Relaxed structures: amorphous Hf50Ba24Si18La8 oxynitride with 42% N

A learned potential made each cell by melting and quenching, and DFT then relaxed it at 0 K.

A cell of the glass, with its volume free (Ba10Hf21La3N25O35Si8), relaxed in r2SCAN+rVV10:
102
Lattice="11.6081 0 0 0 11.6081 0 0 0 11.6081" pbc="T T T"
Si 10.42 9.869 0.025
Hf 1.102 0.188 0.145
O 0.543 2.097 0.23
Hf 5.183 5.17 0.188
O 6.879 9.281 0.195
Hf 4.65 1.552 0.333
N 9.224 3.136 0.433
N 6.795 6.532 0.415
La 10.981 6.799 0.448
O 3.427 6.032 0.648
O 0.393 9.927 0.589
O 2.968 0.204 0.785
Hf 2.466 7.723 1.176
N 9.401 9.366 1.197
O 5.288 11.105 1.205
N 6.578 2.189 1.318
Hf 7.941 7.939 1.5
Ba 2.125 3.995 1.58
Hf 5.195 9.162 1.567
Hf 10.718 2.388 1.66
La 7.73 11.378 1.742
N 0.869 7.129 2.204
O 5.215 4.451 2.299
N 4.123 1.959 2.464
N 3.41 9.209 2.543
N 11.59 0.64 2.617
Ba 8.314 4.352 2.605
Si 5.602 2.773 2.677
O 11.03 3.932 2.742
O 9.083 6.777 2.705
O 9.181 1.591 2.963
N 6.818 8.754 2.988
Hf 3.996 11.585 2.979
Ba 0.03 9.406 3.257
Si 10.186 0.495 3.721
O 9.244 10.76 3.753
N 5.848 11.562 3.895
N 3.587 6.5 4.142
O 1.829 3.126 4.189
N 6.278 3.105 4.227
Hf 4.855 5 4.285
Hf 1.205 1.077 4.353
Ba 0.305 5.806 4.387
Hf 3.33 8.436 4.431
N 2.533 11.231 4.374
Hf 8.582 7.22 4.701
Hf 6.611 9.785 4.838
O 6.54 5.85 4.93
O 10.308 8.037 5.077
N 10.991 0.545 5.239
Hf 6.546 1.292 5.391
O 9.16 5.415 5.551
O 1.712 8.415 5.617
O 4.817 9.188 5.552
Si 2.418 3.263 5.703
O 3.883 3.945 5.8
Hf 7.538 4.301 5.988
N 7.742 8.495 6.011
O 7.54 11.227 6.035
O 8.152 2.416 6.144
O 2.095 1.798 6.327
La 9.737 10.219 6.371
O 1.354 4.245 6.482
O 5.287 1.28 6.862
Ba 3.23 11.155 6.995
Ba 10.559 2.376 7.061
O 0.678 6.538 7.175
Ba 5.578 7.236 7.181
Si 1.27 8.132 7.169
N 0.045 9.146 7.725
N 6.985 4.774 7.813
Si 1.114 5.105 7.853
Ba 9.753 7.136 8.073
N 2.498 8.169 8.385
Ba 4.615 3.243 8.645
O 11.468 4.417 8.565
Ba 6.719 11.435 8.634
O 9.336 11.449 8.599
O 2.429 5.201 8.781
O 7.371 7.451 9.133
O 5.132 9.519 9.214
O 10.268 2.052 9.553
Hf 0.893 9.174 9.648
Hf 7.419 5.444 9.709
N 5.036 6.12 9.922
Hf 3.02 6.842 9.87
Si 9.445 0.714 9.975
N 1.879 10.938 10.001
N 4.675 0.724 10.099
N 9.371 5.511 10.145
Hf 10.537 3.922 10.431
O 10.54 8.844 10.36
Hf 5.98 8.048 10.466
Hf 3.848 10.557 10.524
N 7.975 1.013 10.805
O 6.804 3.744 10.79
N 1.438 7.593 10.945
O 10.422 11.465 11.084
O 4.125 3.397 11.39
N 4.14 8.576 11.49
Si 7.692 2.519 11.581
O 0.217 4.776 11.592

A cell of the glass, with its volume free (Ba10Hf20La4N24O34Si7), relaxed in r2SCAN+rVV10:
99
Lattice="11.5153 0 0 0 11.5153 0 0 0 11.5153" pbc="T T T"
N 9.9 11.417 0.05
N 1.196 4.692 0.133
O 0.756 7.781 0.091
Hf 3.205 4.042 0.215
Ba 2.799 11.333 0.233
N 4.008 5.909 0.313
N 6.468 7.706 0.372
O 5.361 10.952 0.568
N 7.444 1.752 0.794
Hf 2.593 7.483 0.8
Hf 11.444 6.125 1.082
Hf 0.314 3.019 1.173
Hf 5.18 9.087 1.242
O 9.856 2.787 1.28
Hf 5.865 5.829 1.516
N 1.214 1.23 1.729
N 9.576 6.722 1.68
O 3.188 9.179 1.711
O 5.748 3.806 1.773
La 5.347 1.317 2.1
O 11.11 9.786 2.063
N 2.619 3.451 2.213
N 1.663 6.776 2.46
Ba 8.508 10.823 2.524
N 11.49 4.592 2.577
O 4.968 7.361 2.641
La 8.23 3.332 2.733
O 6.051 9.743 2.947
Si 2.137 1.986 3.023
Hf 0.343 11.345 3.049
N 7.213 5.998 3.176
Si 8.817 6.641 3.193
O 3.447 1.085 3.419
Hf 1.971 5.039 3.443
O 8.576 8.253 3.677
Hf 6.57 7.999 3.86
N 10.247 0.465 4.102
O 6.724 1.363 4.106
Si 10.81 4.646 4.138
O 1.499 10.325 4.221
Ba 11.38 8.149 4.259
Ba 3.323 8.559 4.339
N 1.044 1.954 4.355
N 9.742 5.948 4.396
N 9.92 3.262 4.542
Si 10.876 1.887 4.874
O 3.356 5.505 4.894
N 0.647 5.075 5.167
O 7.527 10.556 5.315
Si 6.763 0.481 5.475
N 5.928 7.865 5.747
Ba 2.65 0.524 5.917
Ba 5.816 5.083 5.922
O 1.765 7.659 6.168
O 5.382 11.374 6.207
Ba 9.867 10.721 6.421
Hf 2.068 5.785 6.493
O 10.649 1.721 6.565
O 7.458 1.371 6.68
La 10.123 5.634 6.795
Hf 6.359 9.474 6.879
O 0.958 10.447 7.044
N 10.524 7.91 7.19
O 3.847 2.74 7.545
O 8.049 4.353 7.454
Hf 8.898 2.389 7.723
O 3.725 5.383 7.78
Hf 0.859 8.71 7.871
O 8.066 9.6 7.979
O 0.8 5.512 8.11
Ba 5.258 1.059 8.627
O 10.217 3.826 8.609
Si 3.741 3.962 8.601
N 5.308 9.342 8.604
O 2.71 8.317 8.674
Hf 9.386 8.37 8.841
Ba 0.392 0.549 9.007
O 9.399 0.931 8.973
N 8.104 6.744 9.241
Si 3.759 9.398 9.275
O 3.18 10.939 9.297
N 11.262 9.479 9.449
Hf 8.508 4.756 9.535
O 2.456 3.723 9.617
O 5.036 4.142 9.605
N 7.734 2.777 9.666
Hf 0.343 4.404 9.766
La 5.377 6.798 9.793
Ba 7.401 10.6 10.416
O 11.339 2.565 10.681
O 10.259 5.488 10.7
O 3.936 8.727 10.842
N 9.055 8.769 10.938
Hf 9.271 1.721 11.106
Hf 6.385 3.191 11.18
O 4.404 2.294 11.45
N 7.243 5.077 11.391
Hf 8.358 6.974 11.512
Hf 10.763 9.574 11.461

A cell of the glass, with its volume free (Ba10Hf21La3N25O33Si7), relaxed in r2SCAN+rVV10:
99
Lattice="11.4947 0 0 0 11.4947 0 0 0 11.4947" pbc="T T T"
O 8.513 1.887 0.246
N 11.426 10.767 0.319
Si 7.037 8.884 0.621
Hf 3.343 9.028 0.823
N 0.369 5.795 0.925
N 4.998 0.796 0.968
Si 0.269 7.504 1.049
O 7.494 7.37 1.053
O 5.44 8.807 1.293
N 7.703 10.119 1.538
La 10.313 1.01 1.655
Hf 9.047 6 1.747
N 1.592 8.397 1.667
N 10.252 7.808 1.832
Hf 3.22 1.754 1.911
O 1.344 0.878 2.043
O 2.406 3.751 1.996
La 6.982 2.296 2.095
Hf 1.136 10.33 2.373
N 3.43 10.355 2.434
Hf 5.427 10.681 2.499
Hf 0.686 4.711 2.585
O 4.794 3.197 2.665
N 8.129 4.321 2.677
Hf 9.156 9.144 2.852
O 11.13 3.008 2.99
Hf 6.228 7.705 2.97
N 10.6 10.53 3.244
O 8.829 1.662 3.494
O 10.44 5.457 3.463
N 5.137 6.103 3.512
O 6.018 0.737 3.648
Hf 3.686 4.695 3.599
N 8.025 6.952 3.588
O 3.232 1.595 3.987
Hf 9.447 3.483 4.07
O 1.796 5.35 4.118
N 5.959 9.347 4.086
Hf 6.936 5.156 4.289
O 1.405 10.373 4.378
Ba 0.93 1.426 4.712
O 6.788 3.14 4.708
Hf 5.007 2.111 4.791
Hf 9.844 6.763 4.924
N 9.242 8.831 5.027
Ba 3.394 9.049 4.983
Hf 11.151 9.659 5.202
N 0.251 7.702 5.336
Ba 7.693 11.282 5.294
O 4.091 3.949 5.397
O 8.677 5.006 5.361
O 3.174 6.682 6.056
N 10.25 2.8 6.205
O 6.305 5.627 6.295
Hf 1.263 6.216 6.265
N 5.236 1.33 6.601
O 10.602 5.694 6.707
O 1.073 4.134 6.75
N 11.264 11.116 6.764
Ba 7.247 8.07 6.93
Si 10.95 4.11 7.072
Ba 7.44 3.309 7.204
Hf 4.55 5.803 7.158
N 2.778 10.615 7.472
Ba 3.007 2.533 7.608
O 6.585 10.376 7.581
Hf 10.641 1.361 7.711
Hf 4.842 11.27 7.811
Si 1.157 11.042 7.916
O 1.315 6.725 8.216
N 4.898 7.492 8.232
N 0.961 1.197 8.608
O 4.17 4.494 8.608
O 10.655 3.886 8.694
O 9.101 1.583 8.916
La 2.546 8.503 9.032
O 7.591 6.453 9.244
Ba 10.265 6.851 9.252
N 0.716 10.155 9.308
N 5 0.662 9.595
O 7.551 3.753 9.664
O 9.628 9.385 9.969
Hf 5.614 7.223 10.063
Ba 7.707 11.244 10.087
Hf 9.478 3.038 10.436
Si 7.639 5.247 10.367
O 6.641 8.907 10.539
Si 11.112 9.666 10.537
Ba 5.15 3.217 10.628
Ba 1.487 4.251 10.56
Hf 1.227 0.497 10.671
O 3.816 7.556 10.891
O 0.224 8.122 10.943
Si 4.061 0.437 11.009
N 3.002 10.539 10.984
O 11.248 2.27 11.117
O 6.157 5.485 11.059
N 2.848 1.774 11.18
N 9.066 5.074 11.265

A cell of the glass, with its volume free (Ba10Hf21La3N25O35Si8), relaxed in r2SCAN+rVV10:
102
Lattice="11.6959 0 0 0 11.6959 0 0 0 11.6959" pbc="T T T"
O 4.474 4.382 0.084
O 6.673 10.647 0.075
Hf 8.532 11.593 0.176
N 9.75 9.857 0.536
N 0.818 0.056 0.583
O 10.078 1.275 0.63
Hf 10.126 7.585 0.649
Ba 2.066 3.482 0.663
N 11.317 5.833 0.8
O 7.167 4.866 0.851
O 8.105 7.506 0.957
N 5.392 7.28 1.259
Ba 9.513 3.706 1.458
Hf 11.491 9.973 1.502
Si 11.471 1.024 1.552
Hf 5.573 3.678 1.639
Hf 1.174 7.035 1.592
Ba 3.935 10.565 1.594
O 0.171 2.482 2.143
Hf 6.983 6.373 2.234
O 2.689 8.37 2.239
O 8.005 0.164 2.33
O 3.99 2.543 2.315
N 11.337 8.14 2.516
O 2.342 5.708 2.767
Hf 3.99 6.885 2.792
N 6.96 2.667 2.921
N 11.118 11.64 2.85
N 5.424 5.071 3.066
O 2.628 0.46 3.25
Si 6.825 0.999 3.202
N 5.303 0.338 3.264
Si 3.957 1.364 3.531
O 8.371 5.242 3.494
Hf 9.417 11.568 3.941
O 6.82 7.334 4.2
Ba 1.402 9.407 4.321
Hf 6.985 4.167 4.399
Ba 9.603 7.436 4.505
O 7.515 0.601 4.69
N 4.171 7.13 4.749
Ba 0.928 1.479 4.834
N 9.799 9.914 4.947
N 3.828 2.218 5.046
La 3.406 4.775 5.088
Si 5.722 6.926 5.426
O 3.31 10.412 5.546
Ba 5.77 10.327 5.621
O 9.939 0.913 5.661
O 8.12 3.221 5.745
N 5.84 5.24 5.954
O 0.595 11.084 6.432
O 11.195 6.75 6.471
Hf 7.871 1.414 6.569
O 1.591 8.436 6.604
Si 4.217 1.883 6.67
Ba 10.226 4.18 6.72
O 6.02 7.902 6.713
Hf 10.319 10.719 6.66
O 5.864 1.529 6.906
N 1.878 5.493 6.879
Si 1.076 6.99 7.14
O 8.293 11.208 7.144
Hf 2.421 10.494 7.206
O 0.625 2.763 7.276
O 3.427 0.644 7.443
N 3.9 3.353 7.581
Hf 5.516 4.593 7.929
Hf 1.916 3.901 8.125
O 8.867 5.852 8.061
N 9.937 9.297 8.182
Hf 10.229 7.309 8.296
O 3.604 9.267 8.281
O 8.659 2.094 8.351
O 6.09 10.304 8.393
Hf 5.41 8.318 8.708
N 0.615 7.254 8.785
Hf 8.067 10.068 8.843
O 6.768 3.642 9.2
N 5.145 6.11 9.178
Ba 11.075 1.773 9.595
N 0.8 10.852 9.6
Ba 5.022 0.589 9.683
Si 7.994 2.686 9.749
O 0.804 4.314 9.774
N 7.324 8.288 9.776
N 9.275 11.202 10.001
La 7.895 5.821 10.181
La 2.365 8.846 10.242
Hf 10.838 9.768 10.171
O 1.911 1.685 10.327
N 10.082 7.159 10.337
O 9.111 3.66 10.42
Hf 0.416 6.123 10.529
N 4.703 8.423 10.696
Si 1.667 0.132 10.777
O 7.456 1.565 10.8
O 3.135 11.102 10.958
Hf 4.339 6.328 11.167
N 2.321 6.48 11.394
Hf 6.518 8.683 11.609
N 0.387 8.579 11.653

A cell of the glass, with its volume free (Ba10Hf21La3N25O35Si8), relaxed in r2SCAN+rVV10:
102
Lattice="11.6673 0 0 0 11.6673 0 0 0 11.6673" pbc="T T T"
Hf 1.725 9.704 0.079
N 0.164 11.381 0.179
O 1.679 6.496 0.285
N 9.246 8.745 0.257
O 5.958 1.389 0.494
N 1.903 2.235 0.644
O 7.496 10.837 0.582
O 3.536 9.077 0.662
Hf 1.611 4.323 1.017
N 7.776 6.344 1.102
O 11.411 4.727 1.331
La 11.032 7.065 1.275
Ba 10.597 2.178 1.395
La 4.445 7.207 1.386
Si 8.552 9.899 1.38
O 8.288 3.403 1.472
O 3.603 5.014 1.522
Si 11.526 10.832 1.779
O 4.273 2.722 1.913
N 0.55 9.271 1.873
O 3.63 11.663 2.111
N 9.825 10.808 2.184
Hf 5.403 1.017 2.401
Hf 2.377 1.497 2.476
O 7.882 9.038 2.608
O 0.668 0.345 2.802
Si 3.723 3.997 2.806
Hf 7.833 6.777 3.043
Si 8.076 3.307 3.105
N 2.04 3.584 3.075
O 5.822 7.224 3.245
O 6.585 11.414 3.334
N 6.65 2.426 3.435
O 3.138 7.375 3.386
N 9.788 7.454 3.577
O 8.045 4.857 3.654
N 9.298 2.331 3.848
Hf 9.852 9.514 3.884
Ba 2.396 9.84 3.85
O 4.035 1.599 4.172
N 4.349 4.494 4.268
Hf 7.943 0.855 4.366
Ba 6.289 9.381 4.715
Hf 4.286 6.575 4.773
O 11.52 9.936 4.765
Hf 5.453 2.774 5.133
O 8.754 10.724 5.143
Hf 2.055 4.127 5.166
Ba 0.386 7.182 5.156
O 0.192 4.545 5.361
O 6.302 6.836 5.646
Ba 11.421 0.715 5.674
Ba 9.405 4.403 5.874
N 2.602 5.957 5.926
O 3.917 8.602 5.867
O 7.05 1.443 5.975
O 6.433 4.276 6.131
O 1.834 2.511 6.429
Si 6.238 5.749 6.859
O 4.751 2.316 7.024
O 5.638 10.271 7.046
N 2.932 11.111 6.962
Si 4.1 9.804 7.073
N 1.153 8.512 7.338
Hf 3.136 1.422 7.469
O 9.848 2.11 7.536
Hf 3.021 7.173 7.63
N 4.814 6.049 7.767
Ba 7.956 10.722 7.767
O 10.547 6.119 7.869
N 7.452 5.735 8.039
Ba 7.078 2.838 8.208
Ba 0.743 4.085 8.457
N 3.639 9.004 8.503
Hf 1.839 10.135 8.594
Hf 0.075 7.648 8.695
O 0.324 0.24 8.773
N 9.787 8.746 8.833
Hf 8.901 6.855 8.863
N 1.747 6.396 9.095
Hf 10.321 1.415 9.297
O 2.81 2.028 9.34
O 6.466 0.625 9.544
Hf 5.835 6.162 9.596
N 9.214 11.544 10.023
N 0.599 8.971 10.205
O 11.585 2.495 10.345
N 7.066 7.675 10.26
Hf 10.332 9.858 10.434
N 2.579 11.015 10.378
Ba 5.093 10.057 10.457
O 8.713 2.576 10.551
N 6.269 4.413 10.614
Si 2.478 6.081 10.561
O 4.05 6.568 10.621
Hf 1.417 1.013 10.662
O 2.452 4.436 10.74
N 9.344 6.121 10.726
Hf 7.626 0.831 11.046
La 4.391 2.94 11.145
Hf 8.1 4.508 11.477
Si 8.242 7.362 11.461

A cell of the glass, with its volume free (Ba9Hf20La4N24O33Si7), relaxed in r2SCAN+rVV10:
97
Lattice="11.4036 0 0 0 11.4036 0 0 0 11.4036" pbc="T T T"
N 10.573 4.979 0.124
Hf 3.769 0.427 0.153
La 1.522 5.896 0.264
Si 4.658 3.083 0.536
N 4.364 4.8 0.522
N 0.529 8.417 0.457
Hf 7.373 1.307 0.603
Ba 6.171 9.193 0.598
N 6.4 3.103 0.774
Hf 9.716 6.753 0.917
Hf 2.461 9.172 1.065
O 8.303 10.917 1.27
O 9.186 2.196 1.373
O 7.834 6.138 1.479
O 1.667 11.292 1.484
N 3.724 2.021 1.564
Ba 0.899 2.521 1.601
N 3.491 7.571 1.858
N 4.112 10.553 2.026
O 2.198 4.681 2.241
Hf 4.023 5.678 2.349
N 11.261 6.373 2.387
N 9.131 8.509 2.416
Si 9.064 10.258 2.56
Hf 11.28 8.369 2.808
N 10.757 10.641 2.754
Si 1.01 10.893 3.003
Hf 3.468 0.785 3.189
Ba 8.473 3.926 3.168
Hf 7.111 6.949 3.247
O 6.017 8.546 3.18
N 1.733 9.314 3.267
N 5.775 5.388 3.51
Hf 4.087 9.143 3.584
Hf 1.008 5.324 3.7
N 0.039 3.573 3.868
N 1.526 0.704 4.07
N 8.387 10.737 4.055
O 4.09 2.333 4.423
O 3.008 5.678 4.429
O 4.062 10.84 4.742
O 8.329 7.019 4.798
O 10.818 7.918 4.804
Hf 5.228 3.931 4.941
O 6.887 2.991 5.003
Hf 9.048 9.06 5.031
La 10.118 0.886 5.19
Ba 6.404 0.456 5.32
O 4.14 7.913 5.264
Si 11.022 3.877 5.478
N 9.447 4.386 5.634
O 0.468 5.32 5.837
Si 3.671 6.437 5.759
Ba 1.312 9.147 6.135
La 2.61 1.528 6.239
Hf 9.781 6.303 6.178
O 10.31 10.246 6.166
O 0.085 2.642 6.46
N 4.694 5.287 6.5
O 8.024 9.063 6.701
O 2.537 6.841 6.871
N 8.537 0.91 6.978
O 4.729 2.525 7.033
O 8.367 6.207 7.474
Ba 7.928 3.627 7.613
O 11.12 7.366 7.628
Hf 8.898 10.548 7.835
O 3.418 11.247 7.897
O 1.03 0.793 7.958
Hf 1.109 5.794 7.956
Hf 4.204 4.067 8.1
N 2.153 3.881 8.244
Hf 0.429 2.812 8.602
N 10.785 4.682 8.638
O 1.53 9.656 8.814
Si 2.052 11.211 8.809
Ba 5.924 0.86 8.855
La 7.769 7.741 8.925
Ba 3.877 8.18 8.923
O 7.281 10.081 9.01
O 10.208 9.85 9.228
O 5.734 4.365 9.275
N 1.665 6.857 9.576
Hf 0.099 8.281 9.632
Si 9.885 5.443 9.907
N 8.337 4.705 10.125
N 9.763 7.149 10.229
O 2.155 0.412 10.292
O 8.2 1.636 10.289
N 11.202 2.265 10.416
O 6.136 7.017 10.424
O 4.272 2.259 10.506
O 3.66 9.703 10.938
Hf 9.526 3.124 11.034
Hf 6.462 5.069 10.984
O 5.802 0.223 11.331
Ba 10.76 11.237 11.268
